Relaxed structures from a DFT study of rock-salt MgO with 2 Be for Mg in 16 formula units; one quasi-random cell, (111) film clamped to the lattice of TiN

They can include metastable forms, forms that only their symmetry keeps from distorting, and reference structures, such as a clean host or a free molecule. Many lattices were held, and may come from another functional. Learned potentials proposed many of the starting structures, and made any amorphous part.

A crystal, started in the rock salt structure (2 Be, 14 Mg and 16 O atoms), loosely relaxed in PBEsol while clamped as a (111) film:
32
Lattice="4.1915 4.1062 4.2132 4.2012 4.1943 -4.2065 -4.2111 4.2454 -4.2333" pbc="T T T"
Mg -0.086 6.388 -6.384
O 2.083 8.357 -4.431
O -2.088 4.365 -4.292
O 4.118 6.287 -4.251
O -0.19 6.265 -4.215
Mg 2.072 6.263 -4.221
Be -1.789 5.87 -3.815
O -2.093 6.315 -2.298
Mg 4.213 6.222 -2.199
O 2.038 6.32 -2.174
Mg 2.084 8.427 -2.172
O 4.185 8.381 -2.171
O -2.113 2.288 -2.128
O -0.162 4.168 -2.12
Mg 2.076 4.15 -2.106
O 4.101 4.178 -2.142
Mg -0.01 6.318 -2.113
Be -1.774 3.852 -1.795
Mg 4.114 4.164 -0.091
Mg 6.286 6.226 -0.119
O -0.022 6.308 -0.076
O 4.182 6.261 -0.085
Mg 4.191 8.287 -0.081
O 6.238 8.335 -0.09
Mg 0.018 0.055 0.006
Mg 0.068 4.145 -0.011
O 2.069 4.312 -0.043
Mg 2.081 6.34 -0.045
O 6.269 6.209 1.912
O 4.189 4.15 2.038
Mg 2.092 4.163 1.996
Mg 4.268 6.183 2.101

A crystal, started in the rock salt structure (2 Be, 14 Mg and 16 O atoms), relaxed in PBEsol while clamped as a (111) film:
32
Lattice="4.199 4.1559 4.1602 4.2037 4.2109 -4.2241 -4.2136 4.2289 -4.2156" pbc="T T T"
O 2.02 6.521 -6.296
O 0.112 8.421 -6.308
Be 1.717 8.097 -5.986
O 2.017 8.404 -4.41
O 2.109 4.263 -4.27
Mg 0.029 4.205 -4.189
O -2.084 4.377 -4.228
O -0.191 6.297 -4.182
Mg 2.105 6.309 -4.202
O 4.132 6.336 -4.236
Be -1.775 5.882 -3.765
Mg 4.23 6.337 -2.193
O 2.103 6.377 -2.157
O 4.199 8.431 -2.184
Mg 2.089 8.485 -2.164
Mg 4.094 10.474 -2.183
Mg 0.065 2.19 -2.071
O 0.084 4.237 -2.125
Mg 2.112 4.188 -2.081
Mg 0.023 6.301 -2.091
Mg 0.058 4.186 -0.078
O 4.197 6.33 -0.082
Mg 6.305 6.297 -0.133
O -0.013 6.356 -0.062
Mg 0.032 0.082 -0.012
Mg 4.102 4.227 0.011
O 2.106 4.372 -0.024
Mg 2.096 6.401 -0.034
O 6.312 6.288 1.896
O 2.125 2.116 1.956
Mg 2.095 4.214 2.006
O 4.204 4.229 2.054

A crystal, started in the rock salt structure (2 Be, 14 Mg and 16 O atoms), relaxed in r2SCAN+rVV10 while clamped as a (111) film:
32
Lattice="4.1782 4.1195 4.121 4.2115 4.2133 -4.2643 -4.2203 4.2678 -4.2168" pbc="T T T"
O 2.009 6.544 -6.332
O 0.101 8.449 -6.344
Be 1.676 8.089 -5.994
O 1.999 8.416 -4.451
O -2.085 4.406 -4.256
O 4.118 6.344 -4.289
Mg 0.039 4.222 -4.215
O -0.193 6.313 -4.204
Mg 2.103 6.315 -4.238
Be -1.76 5.879 -3.762
O 4.187 8.428 -2.25
Mg 4.066 10.464 -2.261
O 0.095 4.246 -2.151
Mg 4.222 6.338 -2.248
O 2.094 6.383 -2.198
Mg 2.071 8.491 -2.218
Mg 0.077 2.203 -2.081
Mg 2.112 4.193 -2.113
Mg 0.019 6.314 -2.118
Mg 6.297 6.275 -0.199
O 6.294 8.393 -0.184
Mg 0.048 4.19 -0.105
O 2.094 4.38 -0.056
O 4.184 6.317 -0.137
O -0.034 6.36 -0.097
Mg 2.08 6.402 -0.073
Mg 0.034 0.088 -0.018
Mg 4.083 4.215 -0.021
O 6.299 6.255 1.824
O 2.119 2.108 1.931
Mg 2.078 4.197 1.971
O 4.19 4.208 2.013

A crystal, started in the rock salt structure (2 Be, 14 Mg and 16 O atoms), relaxed in LDA while clamped as a (111) film:
32
Lattice="4.1423 4.0996 4.1037 4.1617 4.1713 -4.2046 -4.1722 4.2095 -4.1762" pbc="T T T"
O 2.001 6.468 -6.257
O 0.109 8.358 -6.268
Be 1.704 8.036 -5.952
O 1.993 8.333 -4.385
Mg 0.026 4.176 -4.162
O 2.088 4.226 -4.243
O -2.065 4.348 -4.198
O -0.189 6.251 -4.158
Mg 2.076 6.255 -4.182
O 4.088 6.278 -4.22
Be -1.766 5.846 -3.747
O 2.074 6.316 -2.155
Mg 4.179 6.274 -2.195
O 4.146 8.35 -2.19
Mg 2.056 8.406 -2.169
Mg 4.041 10.376 -2.196
Mg 0.063 2.172 -2.057
O 0.072 4.202 -2.116
Mg 2.087 4.152 -2.078
Mg 0.013 6.249 -2.086
Mg 6.231 6.227 -0.16
Mg 0.045 4.15 -0.086
O -0.025 6.297 -0.073
Mg 2.063 6.339 -0.051
O 4.144 6.261 -0.105
Mg 0.032 0.081 -0.011
Mg 4.055 4.178 -0.009
O 2.075 4.326 -0.039
O 2.097 2.088 1.929
O 6.234 6.213 1.853
Mg 2.063 4.168 1.974
O 4.15 4.175 2.017
